Relaxed point defects in BeZnGe2As4 (Pc)

Each is one defect in a periodic cell, named by the atoms that it adds and removes. Nearby atoms may have rearranged, and its site needn't be the most stable one. Unless it was free, the lattice is the bulk crystal's, which may come from another functional.

Ga in place of one Ge atom (As32Be8GaGe15Zn8, charge +1), loosely relaxed in r2SCAN:
64
Lattice="7.8038 -6.7518 -0.0003 7.8038 6.7518 -0.0003 -0.0004 0 12.8168" pbc="T T T"
As 12.281 -2.076 2.17
As 3.878 -2.271 2.272
As 7.203 4.758 2.332
As 7.881 -2.14 2.438
As 5.962 0.924 2.398
As 1.865 0.977 2.39
As 9.643 0.998 2.398
As 13.793 1.205 2.417
Be 7.748 -6.705 3.204
Ge 5.873 -3.306 3.232
Ge 3.904 -0.062 3.219
Be 7.813 -0.066 3.206
Ge 11.787 0.09 3.223
Zn 9.655 -3.539 3.263
Zn 9.894 3.225 3.285
Ga 5.847 3.024 3.445
As 15.59 -0.001 5.449
As 7.8 -0.019 5.456
As 3.919 0.086 5.647
As 5.741 -3.397 5.656
As 9.914 -3.404 5.659
As 11.745 0.119 5.653
As 9.808 3.356 5.669
As 5.729 3.3 5.78
Ge 7.806 -4.496 6.386
Ge 1.933 -1.076 6.401
Zn 5.87 -1.12 6.42
Ge 9.764 -1.079 6.39
Zn 13.676 -1.128 6.408
Be 11.688 2.237 6.392
Be 3.892 2.182 6.46
Ge 7.783 2.21 6.46
As 3.861 2.234 8.726
As 11.681 2.284 8.703
As 1.836 -1.053 8.841
As 5.974 -1.075 8.841
As 9.663 -1.052 8.835
As 13.775 -1.078 8.835
As 7.826 -4.586 8.862
As 7.826 2.126 8.906
Be 7.803 -6.723 9.584
Ge 5.854 -3.364 9.601
Ge 3.907 -0.017 9.613
Be 7.813 -0.001 9.612
Ge 11.72 0.021 9.59
Ge 5.841 3.359 9.571
Zn 9.74 3.407 9.646
Zn 9.762 -3.343 9.652
As 7.781 -6.71 11.83
As 7.789 0.009 11.852
As 5.745 -3.319 12.04
As 3.925 -0.117 12.036
As 11.731 -0.069 12.019
As 5.726 3.388 11.986
As 9.895 -3.329 12.093
As 9.848 3.43 12.092
Ge 7.738 4.531 12.74
Be 3.902 -2.216 12.804
Ge 7.815 -2.234 12.796
Be 11.766 -2.18 12.757
Ge 1.96 1.08 12.77
Zn 5.858 1.116 12.802
Ge 9.745 1.092 12.775
Zn 13.672 1.152 12.799

Ga in place of one Ge atom (As64Be16GaGe31Zn16, charge -1), relaxed in r2SCAN:
128
Lattice="-7.8034 0 -12.8165 7.8042 0 -12.817 7.8038 -13.5036 -0.0003" pbc="T T T"
As 3.91 -9.009 -23.342
As 5.972 -12.404 -23.21
As 1.855 -5.691 -23.211
As 0.005 -2.135 -23.18
Ge 5.883 -10.103 -22.411
Ge 3.922 -6.751 -22.44
Zn 1.955 -3.379 -22.433
Be 0.005 0.001 -22.444
As -0.012 -0.013 -20.19
As 5.736 -10.174 -19.978
As 3.913 -6.645 -20.004
As 2.068 -3.412 -20
Be 3.905 -11.288 -19.221
Ge 7.807 -11.264 -19.236
Zn 5.856 -7.878 -19.222
Ge 1.949 -7.842 -19.238
Ge 0.006 -4.509 -19.243
Be 3.906 -4.534 -19.226
Zn -1.945 -1.122 -19.229
Ge 1.946 -1.086 -19.245
As 3.903 -11.254 -16.934
As 11.707 -11.254 -16.938
As 3.904 -4.504 -16.928
As 7.817 -11.367 -16.769
As 1.848 -7.812 -16.796
As 5.964 -7.84 -16.791
As 9.659 -7.806 -16.796
As 0.011 -4.616 -16.784
As 7.814 -4.615 -16.762
As -1.838 -1.09 -16.798
As 1.853 -1.059 -16.8
As 5.969 -1.089 -16.795
Be 7.804 -13.499 -16.028
Zn 1.965 -10.124 -15.992
Ge 5.86 -10.137 -16.011
Zn 9.761 -10.121 -16.014
Ge 3.91 -6.762 -16.007
Be -0.001 -6.734 -16.02
Be 7.804 -6.749 -16.021
Ge -1.941 -3.384 -16.015
Zn 1.95 -3.372 -16.016
Ge 5.858 -3.381 -16.009
Ge -3.888 -0.004 -16.015
Ge 3.916 -0.002 -16.018
As 7.79 -13.482 -13.776
As 0 -6.749 -13.792
As 7.793 -6.739 -13.77
As 2.056 -10.085 -13.578
As 5.737 -10.079 -13.576
As 9.863 -10.089 -13.582
As 3.911 -6.862 -13.578
As -2.061 -3.328 -13.579
As 2.064 -3.337 -13.584
As 5.743 -3.329 -13.573
As -3.885 -0.12 -13.586
As 3.921 -0.116 -13.588
Ge 1.967 -12.386 -12.852
Ge 1.922 -5.663 -12.854
Zn 5.852 -12.376 -12.816
Ge 9.757 -12.414 -12.838
Zn 13.649 -12.351 -12.834
Ga -0.002 -8.992 -12.825
Be 3.884 -8.991 -12.831
Ge 7.803 -9.002 -12.836
Be 11.71 -8.991 -12.828
Ge 9.762 -5.671 -12.839
Zn -1.904 -5.628 -12.841
Zn 5.852 -5.631 -12.817
Be -3.902 -2.226 -12.822
Ge 0.005 -2.234 -12.83
Be 3.895 -2.223 -12.82
Ge 7.809 -2.224 -12.832
As 3.886 -9.008 -10.526
As -3.9 -2.247 -10.527
As 3.898 -2.247 -10.526
As 1.852 -12.43 -10.402
As 5.968 -12.415 -10.383
As 9.658 -12.44 -10.392
As -0.006 -8.876 -10.365
As 7.807 -8.89 -10.366
As -1.824 -5.671 -10.396
As 1.843 -5.692 -10.401
As 5.967 -5.668 -10.386
As 0.003 -2.137 -10.359
Ge 3.905 -13.493 -9.617
Ge 11.727 -13.491 -9.616
Zn 1.915 -10.114 -9.599
Ge 5.848 -10.113 -9.606
Zn 9.761 -10.126 -9.61
Be 0.005 -6.775 -9.602
Be 7.809 -6.76 -9.62
Ge 3.904 -6.75 -9.621
Ge -1.949 -3.378 -9.608
Zn 1.951 -3.388 -9.611
Ge 5.854 -3.368 -9.611
Be 0.005 -0.004 -9.618
As -0.012 -6.762 -7.357
As 7.793 -6.767 -7.369
As -0.011 -0.01 -7.366
As 3.915 -13.396 -7.184
As 11.716 -13.396 -7.183
As 2.069 -10.171 -7.17
As 5.741 -10.168 -7.169
As 9.869 -10.169 -7.176
As 3.915 -6.644 -7.185
As -2.058 -3.417 -7.168
As 2.064 -3.415 -7.175
As 5.743 -3.415 -7.175
Be 3.904 -11.287 -6.406
Ge 7.806 -11.26 -6.41
Zn 5.857 -7.874 -6.401
Ge 1.949 -7.843 -6.424
Ge 0.005 -4.516 -6.411
Be 3.905 -4.533 -6.408
Zn -1.945 -1.123 -6.407
Ge 1.947 -1.089 -6.425
As 3.901 -4.502 -4.111
As 5.969 -7.849 -3.975
As 1.849 -1.057 -3.98
As 7.814 -11.359 -3.946
Be 7.803 -13.491 -3.204
Ge 5.848 -10.141 -3.17
Ge 3.924 -6.76 -3.194
Zn 1.953 -3.367 -3.194
As 7.796 -13.472 -0.953
As 5.74 -10.069 -0.761
As 3.935 -6.864 -0.763
As 2.059 -3.344 -0.763

One As vacancy (As31Be8Ge16Zn8, charge -3), loosely relaxed in r2SCAN:
63
Lattice="7.8038 -6.7518 -0.0003 7.8038 6.7518 -0.0003 -0.0004 0 12.8168" pbc="T T T"
Be 3.982 -2.257 0.023
Zn 5.929 1.07 0.007
Zn 13.682 1.13 0.036
Ge 7.843 4.498 0.005
Be 11.67 -2.281 0.062
Ge 7.941 -2.333 0.297
As 4.064 -2.23 2.323
As 11.414 -2.389 2.369
As 9.741 1.119 2.448
As 1.844 1.257 2.431
As 6.059 0.995 2.452
As 13.796 1.119 2.468
As 7.867 4.618 2.466
Zn 8.711 -2.329 2.903
Ge 5.816 3.365 3.134
Ge 6.218 -3.246 3.208
Ge 11.762 -0.071 3.156
Be 0.046 0.015 3.154
Ge 3.89 0.056 3.155
Zn 9.87 3.429 3.189
Be 7.995 -0.021 3.268
As 9.763 -3.395 5.413
As 7.783 6.733 5.438
As 7.807 -0.024 5.479
As 5.707 -3.467 5.635
As 3.924 0.102 5.61
As 11.713 0.08 5.616
As 5.728 3.307 5.6
As 9.857 3.33 5.646
Be 3.829 2.236 6.306
Ge 7.788 -4.5 6.394
Zn 5.851 -1.178 6.393
Zn 13.648 -1.157 6.391
Ge 1.946 -1.094 6.374
Ge 9.76 -1.149 6.381
Ge 7.78 2.23 6.426
Be 11.684 2.182 6.403
As 3.891 2.232 8.641
As 11.691 2.208 8.7
As 1.859 -1.082 8.832
As 5.977 -1.118 8.837
As 9.662 -1.096 8.833
As 13.78 -1.12 8.84
As 7.801 -4.638 8.86
As 7.812 2.115 8.919
Zn 9.757 -3.411 9.594
Ge 3.921 -0.015 9.611
Ge 11.717 -0.04 9.642
Ge 5.839 3.344 9.645
Be 7.814 6.738 9.615
Ge 5.843 -3.411 9.651
Be 7.817 -0.033 9.651
Zn 9.769 3.364 9.653
As 7.843 -0.111 11.909
As 7.806 6.744 11.865
As 9.903 -3.392 11.984
As 5.841 -3.331 12.066
As 11.749 -0.152 12.088
As 3.945 -0.136 12.054
As 5.752 3.391 12.097
As 9.924 3.393 12.08
Ge 1.972 1.081 12.808
Ge 9.76 1.065 12.811

One As vacancy (As31Be8Ge16Zn8, charge +1), relaxed in r2SCAN:
63
Lattice="7.8038 -6.7518 -0.0003 7.8038 6.7518 -0.0003 -0.0004 0 12.8168" pbc="T T T"
Be 3.926 -2.217 -0.001
Zn 13.672 1.133 0.01
As 3.907 -2.271 2.297
As 11.688 -2.265 2.288
As 1.873 1.063 2.446
As 5.961 1.072 2.426
As 9.649 1.064 2.416
As 7.835 4.545 2.437
As 7.832 -2.142 2.457
As 13.738 1.088 2.459
Be 7.783 6.702 2.794
Ge 5.875 -3.364 3.226
Zn 9.747 -3.388 3.244
Ge 3.919 -0.026 3.237
Be 7.804 -0.012 3.191
Ge 11.683 -0.013 3.195
Zn 9.782 3.343 3.249
Ge 5.842 3.367 3.182
As 7.771 -0.029 5.443
As 11.653 0.169 5.626
As 5.778 3.319 5.612
As 5.831 -3.509 5.654
As 9.889 -3.468 5.657
As 3.868 0.04 5.67
As 9.81 3.453 5.665
Ge 7.891 -4.71 6.412
Ge 9.712 -1.108 6.406
Ge 1.686 -0.859 6.361
Be 3.946 2.2 6.401
Ge 7.829 2.243 6.402
Be 11.698 2.331 6.425
Zn 5.869 -1.179 6.456
Zn 13.399 -1.233 6.529
As 3.922 2.274 8.694
As 11.707 2.281 8.698
As 1.849 -1.022 8.82
As 9.659 -1.037 8.841
As 7.849 -4.597 8.876
As 5.984 -1.083 8.862
As 13.821 -1.045 8.875
As 7.837 2.146 8.866
Ge 5.87 -3.385 9.621
Zn 9.793 -3.345 9.608
Ge 3.912 0.014 9.608
Be 7.808 0.019 9.62
Ge 11.723 0.024 9.609
Ge 5.884 3.378 9.615
Zn 9.76 3.413 9.597
Be 0.062 0.039 9.674
As 7.797 -6.732 11.904
As 7.803 0.012 11.866
As 9.885 -3.338 12.042
As 3.934 -0.105 12.044
As 11.732 -0.095 12.045
As 5.754 3.425 12.047
As 9.898 3.421 12.032
As 5.758 -3.332 12.058
Ge 7.821 -2.242 12.805
Be 11.721 -2.21 12.807
Ge 1.967 1.097 12.803
Zn 5.872 1.128 12.804
Ge 9.76 1.103 12.785
Ge 7.833 4.5 12.782

One As vacancy (As31Be8Ge16Zn8, charge -1), loosely relaxed in r2SCAN:
63
Lattice="7.8038 -6.7518 -0.0003 7.8038 6.7518 -0.0003 -0.0004 0 12.8168" pbc="T T T"
Be 3.952 -2.23 0.023
Zn 13.67 1.178 0.014
Ge 7.912 -2.203 0.354
As 4.024 -2.294 2.314
As 11.695 -2.225 2.257
As 1.808 1.033 2.37
As 5.946 1.049 2.378
As 9.669 1.036 2.393
As 13.794 1.175 2.446
As 7.82 4.597 2.444
Zn 9.833 -3.458 3.206
Ge 6.252 -3.184 3.213
Ge 3.881 -0.04 3.181
Be 15.552 -0.016 3.178
Ge 11.765 0.054 3.198
Ge 5.851 3.361 3.18
Zn 9.805 3.38 3.186
Be 7.817 0.286 3.322
As 15.575 -0.015 5.441
As 7.743 -0.045 5.498
As 5.667 -3.476 5.633
As 9.77 -3.415 5.621
As 3.896 0.087 5.621
As 11.71 0.098 5.638
As 5.7 3.318 5.616
As 9.844 3.316 5.636
Ge 7.704 -4.519 6.427
Zn 5.793 -1.213 6.421
Ge 1.918 -1.107 6.381
Ge 9.743 -1.099 6.379
Zn 13.647 -1.145 6.392
Be 3.848 2.203 6.365
Ge 7.764 2.243 6.4
Be 11.661 2.197 6.454
As 3.875 2.237 8.673
As 11.697 2.25 8.741
As 1.837 -1.07 8.829
As 5.967 -1.1 8.836
As 9.653 -1.063 8.822
As 13.767 -1.102 8.826
As 7.794 -4.627 8.879
As 7.807 2.133 8.868
Zn 9.741 -3.376 9.599
Ge 3.908 -0.02 9.601
Be 7.804 0.001 9.594
Ge 11.715 -0.008 9.626
Be 15.598 -0.006 9.61
Ge 5.837 3.358 9.605
Zn 9.748 3.382 9.635
Ge 5.861 -3.377 9.683
As 7.825 -0.065 11.838
As 15.584 0.018 11.858
As 9.857 -3.325 12.01
As 3.925 -0.118 12.037
As 5.746 3.407 12.043
As 5.837 -3.275 12.107
As 11.744 -0.099 12.06
As 9.894 3.426 12.063
Ge 1.962 1.121 12.733
Zn 5.915 1.095 12.734
Ge 9.73 1.092 12.748
Be 11.703 -2.242 12.769
Ge 7.813 4.513 12.786

One As vacancy (As31Be8Ge16Zn8, charge -2, atomic moments summing to 0.5 μB), loosely relaxed in r2SCAN:
63
Lattice="7.8038 -6.7518 -0.0003 7.8038 6.7518 -0.0003 -0.0004 0 12.8168" pbc="T T T"
Be 11.716 -2.269 0.043
Be 3.996 -2.244 0.032
Zn 13.7 1.135 0.04
Ge 8.018 -2.296 0.274
As 4.034 -2.251 2.329
As 11.479 -2.334 2.345
As 6.026 0.996 2.438
As 9.71 1.059 2.435
As 1.824 1.24 2.428
As 13.802 1.13 2.469
As 7.833 4.602 2.455
Zn 8.73 -2.534 2.879
Be 0.029 0.01 3.169
Ge 3.864 0.041 3.166
Ge 11.772 -0.036 3.181
Ge 5.807 3.354 3.153
Zn 9.828 3.392 3.192
Ge 6.183 -3.25 3.254
Be 7.917 0.012 3.273
As 9.723 -3.373 5.383
As 15.577 -0.019 5.443
As 7.786 -0.034 5.486
As 3.905 0.099 5.612
As 11.709 0.086 5.634
As 5.714 3.31 5.604
As 9.854 3.322 5.647
As 5.682 -3.464 5.663
Be 3.811 2.237 6.279
Ge 7.767 -4.498 6.395
Zn 5.828 -1.171 6.404
Zn 13.644 -1.154 6.395
Ge 1.93 -1.098 6.381
Ge 9.751 -1.139 6.378
Ge 7.775 2.233 6.413
Be 11.673 2.184 6.438
As 3.893 2.236 8.624
As 11.717 2.226 8.738
As 1.864 -1.083 8.835
As 5.983 -1.111 8.842
As 9.671 -1.09 8.83
As 13.789 -1.117 8.838
As 7.822 -4.635 8.861
As 7.819 2.113 8.901
Zn 9.773 -3.401 9.587
Be 0.02 -0.013 9.613
Ge 3.925 -0.01 9.604
Be 7.824 -0.032 9.634
Ge 11.731 -0.034 9.641
Ge 5.844 3.343 9.624
Ge 5.885 -3.395 9.679
Zn 9.773 3.364 9.651
As 7.853 -0.094 11.901
As 0.01 -0.004 11.865
As 9.94 -3.393 11.978
As 3.949 -0.129 12.049
As 5.874 -3.315 12.118
As 11.767 -0.139 12.084
As 5.769 3.388 12.077
As 9.933 3.4 12.08
Ge 1.978 1.082 12.805
Zn 5.928 1.074 12.807
Ge 9.773 1.071 12.798
Ge 7.847 4.497 12.807

One Be vacancy (As32Be7Ge16Zn8, charge -2), loosely relaxed in r2SCAN:
63
Lattice="7.8038 -6.7518 -0.0003 7.8038 6.7518 -0.0003 -0.0004 0 12.8168" pbc="T T T"
As 11.751 -2.232 2.191
As 3.903 -2.25 2.293
As 7.837 -2.143 2.439
As 1.847 1.066 2.408
As 5.971 1.109 2.432
As 9.671 1.056 2.415
As 13.753 1.085 2.43
As 7.812 4.605 2.448
Ge 5.874 -3.37 3.194
Zn 9.823 -3.359 3.174
Ge 3.908 0.016 3.189
Be 7.806 -0.008 3.178
Ge 11.709 -0.045 3.226
Ge 5.823 3.405 3.226
Zn 9.746 3.361 3.193
Be 7.801 6.745 3.182
As 7.807 -0.013 5.442
As 15.594 -0.007 5.446
As 5.751 -3.421 5.636
As 9.882 -3.408 5.631
As 3.927 0.106 5.635
As 9.873 3.343 5.635
As 11.731 0.116 5.66
As 5.755 3.323 5.661
Ge 7.815 -4.506 6.411
Ge 1.946 -1.087 6.387
Zn 5.873 -1.128 6.4
Ge 9.761 -1.092 6.409
Zn 13.668 -1.131 6.416
Be 3.901 2.217 6.423
Ge 7.813 2.234 6.409
Be 11.706 2.227 6.411
As 3.901 2.257 8.715
As 11.703 2.257 8.696
As 1.846 -1.052 8.835
As 5.977 -1.088 8.837
As 9.669 -1.062 8.849
As 13.767 -1.101 8.836
As 7.831 -4.605 8.888
As 7.828 2.129 8.87
Ge 5.852 -3.381 9.624
Ge 3.915 0 9.62
Be 7.818 0.001 9.625
Be 15.591 0.002 9.618
Zn 9.762 3.391 9.628
Zn 9.769 -3.362 9.711
Ge 11.725 0.011 9.668
Ge 5.874 3.357 9.663
As 7.769 0.022 11.878
As 15.55 -0.015 11.87
As 5.718 -3.354 12.055
As 9.978 -3.296 12.137
As 11.659 -0.297 12.077
As 3.906 -0.088 12.056
As 9.862 3.421 12.059
As 5.613 3.514 12.068
Ge 7.831 -2.278 12.767
Be 3.898 -2.208 12.804
Ge 1.899 1.118 12.754
Ge 9.79 1.081 12.768
Zn 13.558 1.067 12.788
Zn 5.851 1.211 12.791
Ge 7.751 4.47 12.782

One Be vacancy (As32Be7Ge16Zn8, charge -1, atomic moments summing to 0.6 μB), loosely relaxed in r2SCAN:
63
Lattice="7.8038 -6.7518 -0.0003 7.8038 6.7518 -0.0003 -0.0004 0 12.8168" pbc="T T T"
Be 3.884 -2.215 0.01
As 11.754 -2.231 2.181
As 3.905 -2.247 2.301
As 7.831 -2.148 2.443
As 9.673 1.049 2.421
As 1.852 1.076 2.422
As 5.976 1.114 2.431
As 13.763 1.079 2.435
As 7.818 4.603 2.458
Ge 5.872 -3.37 3.203
Zn 9.829 -3.342 3.183
Be 0.007 -0.001 3.191
Ge 3.915 0.024 3.193
Be 7.811 -0.005 3.183
Ge 11.715 -0.044 3.228
Ge 5.824 3.414 3.234
Zn 9.754 3.361 3.194
As 7.806 -0.015 5.444
As 7.8 6.744 5.449
As 5.748 -3.419 5.641
As 9.881 -3.409 5.633
As 3.929 0.108 5.636
As 9.875 3.338 5.633
As 11.731 0.113 5.658
As 5.753 3.327 5.664
Ge 7.815 -4.504 6.404
Ge 1.953 -1.093 6.386
Zn 5.873 -1.126 6.4
Ge 9.761 -1.094 6.402
Zn 13.674 -1.127 6.403
Be 3.901 2.219 6.422
Ge 7.812 2.236 6.403
Be 11.709 2.221 6.41
As 11.692 2.248 8.696
As 3.892 2.257 8.712
As 1.849 -1.064 8.833
As 5.973 -1.092 8.838
As 9.658 -1.074 8.84
As 13.777 -1.103 8.827
As 7.826 -4.613 8.881
As 7.821 2.12 8.865
Ge 5.846 -3.391 9.609
Ge 3.911 -0.003 9.611
Be 7.812 -0.005 9.624
Ge 11.725 -0.016 9.629
Be 15.599 -0.003 9.616
Ge 5.87 3.353 9.648
Zn 9.75 3.38 9.622
Zn 9.756 -3.369 9.703
As 7.743 0.037 11.873
As 15.584 -0.007 11.867
As 5.691 -3.353 12.041
As 3.908 -0.08 12.049
As 9.946 -3.262 12.125
As 11.713 -0.264 12.055
As 9.871 3.401 12.052
As 5.59 3.566 12.058
Ge 7.793 -2.276 12.781
Ge 9.773 1.039 12.786
Ge 1.918 1.125 12.785
Zn 13.612 1.07 12.81
Zn 5.826 1.222 12.81
Ge 7.761 4.458 12.802

One Zn vacancy (As32Be8Ge16Zn7, charge -2), loosely relaxed in r2SCAN:
63
Lattice="7.8038 -6.7518 -0.0003 7.8038 6.7518 -0.0003 -0.0004 0 12.8168" pbc="T T T"
As 5.924 1.115 2.217
As 11.716 -2.257 2.289
As 3.894 -2.232 2.29
As 7.819 -2.124 2.439
As 1.863 1.051 2.422
As 9.644 1.057 2.399
As 13.771 1.092 2.436
As 7.804 4.612 2.444
Be 7.731 0.031 3.14
Ge 5.856 -3.357 3.187
Zn 9.746 -3.382 3.19
Ge 3.961 0.04 3.198
Ge 11.697 0.003 3.193
Ge 5.859 3.328 3.191
Zn 9.745 3.367 3.19
Be 7.808 6.739 3.192
As 7.774 0.003 5.419
As 7.792 6.738 5.45
As 5.738 -3.419 5.632
As 9.865 -3.409 5.64
As 3.924 0.109 5.644
As 11.717 0.101 5.637
As 5.738 3.33 5.638
As 9.857 3.338 5.638
Ge 7.798 -4.512 6.402
Ge 1.953 -1.091 6.4
Zn 5.866 -1.127 6.408
Ge 9.727 -1.083 6.393
Zn 13.662 -1.135 6.407
Be 3.897 2.218 6.425
Ge 7.786 2.238 6.416
Be 11.694 2.216 6.406
As 3.91 2.24 8.715
As 11.691 2.251 8.705
As 1.857 -1.06 8.847
As 5.97 -1.082 8.838
As 13.775 -1.1 8.841
As 7.816 -4.609 8.872
As 9.634 -1.049 8.856
As 7.795 2.133 8.881
Be 7.805 -6.746 9.616
Ge 5.85 -3.372 9.621
Zn 9.773 -3.368 9.629
Ge 11.72 -0.012 9.613
Zn 9.738 3.38 9.64
Ge 3.917 -0.006 9.688
Be 7.786 0.012 9.692
Ge 5.846 3.37 9.696
As 0.014 0.011 11.87
As 11.729 -0.127 12.047
As 7.596 0.113 11.954
As 9.885 -3.356 12.062
As 5.748 -3.329 12.057
As 4.141 0.034 12.112
As 5.791 3.184 12.122
As 9.889 3.437 12.066
Ge 9.701 1.07 12.746
Be 11.781 -2.277 12.785
Ge 7.823 -2.187 12.761
Be 3.934 -2.136 12.788
Ge 2.026 1.055 12.784
Zn 13.676 1.126 12.808
Ge 7.759 4.488 12.778

One Zn vacancy (As32Be8Ge16Zn7, charge -1, atomic moments summing to 0.6 μB), loosely relaxed in r2SCAN:
63
Lattice="7.8038 -6.7518 -0.0003 7.8038 6.7518 -0.0003 -0.0004 0 12.8168" pbc="T T T"
Be 11.722 -2.293 0.008
As 5.929 1.118 2.199
As 11.713 -2.26 2.306
As 3.897 -2.226 2.294
As 1.861 1.052 2.428
As 9.655 1.058 2.407
As 13.777 1.093 2.433
As 7.815 -2.119 2.452
As 7.806 4.608 2.456
Be 7.743 0.045 3.145
Ge 5.854 -3.356 3.196
Zn 9.744 -3.383 3.195
Be 0.007 -0.006 3.2
Ge 3.965 0.049 3.195
Ge 11.709 0.008 3.203
Ge 5.864 3.326 3.2
Zn 9.753 3.372 3.194
As 7.774 0.004 5.419
As 7.79 6.737 5.456
As 5.735 -3.418 5.637
As 9.86 -3.409 5.64
As 3.929 0.113 5.639
As 11.719 0.102 5.645
As 5.737 3.33 5.64
As 9.862 3.339 5.636
Ge 7.796 -4.512 6.4
Ge 1.958 -1.087 6.391
Zn 5.868 -1.126 6.404
Ge 9.728 -1.082 6.39
Zn 13.663 -1.139 6.41
Be 3.897 2.219 6.416
Ge 7.792 2.241 6.402
Be 11.695 2.217 6.408
As 3.89 2.234 8.702
As 11.691 2.243 8.705
As 1.858 -1.068 8.839
As 5.97 -1.082 8.834
As 7.807 -4.622 8.869
As 9.633 -1.06 8.852
As 13.774 -1.114 8.85
As 7.808 2.122 8.865
Ge 5.848 -3.377 9.614
Zn 9.755 -3.375 9.624
Ge 11.717 -0.024 9.608
Zn 9.74 3.377 9.631
Be 7.805 6.74 9.614
Ge 3.914 -0.013 9.674
Be 7.788 0.009 9.683
Ge 5.844 3.334 9.653
As 7.627 0.145 11.941
As 7.801 6.746 11.865
As 11.751 -0.139 12.042
As 5.74 -3.313 12.051
As 9.846 -3.346 12.055
As 4.156 0.091 12.099
As 5.763 3.228 12.096
As 9.915 3.444 12.055
Ge 7.794 -2.173 12.791
Be 3.944 -2.121 12.81
Ge 2.004 1.041 12.797
Ge 9.729 1.067 12.766
Zn 13.678 1.126 12.814
Ge 7.789 4.457 12.803

One Ge vacancy (As32Be8Ge15Zn8, charge -4), relaxed in r2SCAN:
63
Lattice="7.8038 -6.7518 -0.0003 7.8038 6.7518 -0.0003 -0.0004 0 12.8168" pbc="T T T"
Ge 7.815 -2.23 0.018
Be 11.694 -2.231 0.034
Ge 9.715 1.092 0.014
Ge 7.811 4.533 0.029
Be 3.894 -2.234 0.1
Ge 1.89 1.107 0.127
Zn 13.676 1.115 0.05
Zn 5.848 1.106 0.193
As 11.728 -2.301 2.332
As 4.002 -1.992 2.354
As 7.831 -2.152 2.48
As 2.071 0.894 2.495
As 13.849 1.044 2.465
As 9.632 1.066 2.454
As 7.892 4.649 2.488
As 5.785 0.985 2.587
Zn 9.727 -3.543 3.12
Ge 5.772 -3.373 3.103
Be 7.74 0.029 3.145
Ge 11.738 -0.003 3.147
Ge 5.953 3.285 3.129
Zn 9.933 3.439 3.103
Be 0.113 0.038 3.185
As 7.755 -0.02 5.432
As 3.848 0.163 5.352
As 7.832 6.721 5.457
As 5.747 -3.384 5.585
As 9.887 -3.423 5.606
As 11.728 0.106 5.609
As 5.756 3.335 5.601
As 9.887 3.386 5.606
Ge 7.793 -4.507 6.35
Zn 5.685 -1.035 6.329
Ge 9.732 -1.094 6.35
Zn 13.68 -1.131 6.375
Ge 2.071 -1.016 6.398
Be 3.924 2.142 6.384
Be 11.708 2.232 6.359
Ge 7.822 2.251 6.357
As 3.896 2.237 8.69
As 11.698 2.247 8.684
As 7.793 -4.624 8.84
As 5.933 -1.092 8.797
As 9.64 -1.06 8.82
As 13.754 -1.102 8.827
As 1.834 -1.078 8.854
As 7.788 2.128 8.852
Ge 5.852 -3.375 9.638
Zn 9.742 -3.383 9.61
Be 7.774 -0.004 9.607
Ge 11.702 -0.008 9.632
Be 15.599 -0.006 9.613
Zn 9.732 3.368 9.626
Ge 3.886 -0.011 9.675
Ge 5.835 3.36 9.659
As 7.788 -6.734 11.851
As 7.745 0.023 11.867
As 9.859 -3.349 12.042
As 5.73 -3.331 12.086
As 3.876 -0.091 12.105
As 11.707 -0.101 12.078
As 5.747 3.391 12.104
As 9.868 3.409 12.054

One Ge vacancy (As32Be8Ge15Zn8, charge -3, atomic moments summing to 0.6 μB), relaxed in r2SCAN:
63
Lattice="7.8038 -6.7518 -0.0003 7.8038 6.7518 -0.0003 -0.0004 0 12.8168" pbc="T T T"
Be 3.904 -2.212 0.028
Ge 7.827 -2.241 0.014
Be 11.696 -2.24 0.03
Ge 9.734 1.095 0.007
Zn 13.675 1.119 0.025
Ge 7.796 4.526 0.02
Ge 1.904 1.076 0.112
Zn 5.874 1.11 0.165
As 11.721 -2.303 2.326
As 3.9 -2.065 2.283
As 13.819 1.108 2.45
As 7.88 -2.17 2.484
As 2.072 0.837 2.498
As 9.661 1.086 2.452
As 7.803 4.652 2.483
As 5.844 0.938 2.551
Ge 5.788 -3.293 3.147
Be 7.881 -6.681 3.195
Zn 9.778 -3.574 3.168
Be 7.797 0.031 3.158
Ge 11.745 0.006 3.167
Ge 5.908 3.249 3.155
Zn 9.823 3.455 3.176
As 3.853 0.158 5.344
As 7.767 -0.017 5.435
As 7.821 6.731 5.459
As 5.736 -3.362 5.612
As 9.888 -3.43 5.632
As 11.727 0.108 5.622
As 5.746 3.328 5.615
As 9.875 3.397 5.641
Zn 5.702 -1.011 6.339
Ge 7.788 -4.502 6.358
Ge 9.734 -1.095 6.361
Zn 13.678 -1.132 6.376
Ge 2.066 -0.999 6.398
Be 3.927 2.129 6.395
Ge 7.815 2.249 6.366
Be 11.701 2.237 6.369
As 3.892 2.242 8.689
As 11.698 2.248 8.69
As 7.792 -4.622 8.844
As 1.835 -1.07 8.849
As 5.939 -1.082 8.8
As 9.646 -1.063 8.827
As 13.758 -1.108 8.825
As 7.794 2.129 8.855
Ge 5.854 -3.367 9.623
Zn 9.742 -3.384 9.613
Be 7.784 -0.004 9.606
Ge 11.709 -0.011 9.627
Be 15.596 -0.006 9.609
Zn 9.735 3.376 9.615
Ge 3.89 -0.002 9.653
Ge 5.836 3.354 9.65
As 7.789 -6.74 11.851
As 7.767 0.014 11.867
As 9.866 -3.37 12.051
As 5.742 -3.331 12.068
As 3.899 -0.079 12.077
As 11.714 -0.111 12.071
As 5.745 3.389 12.093
As 9.862 3.415 12.051
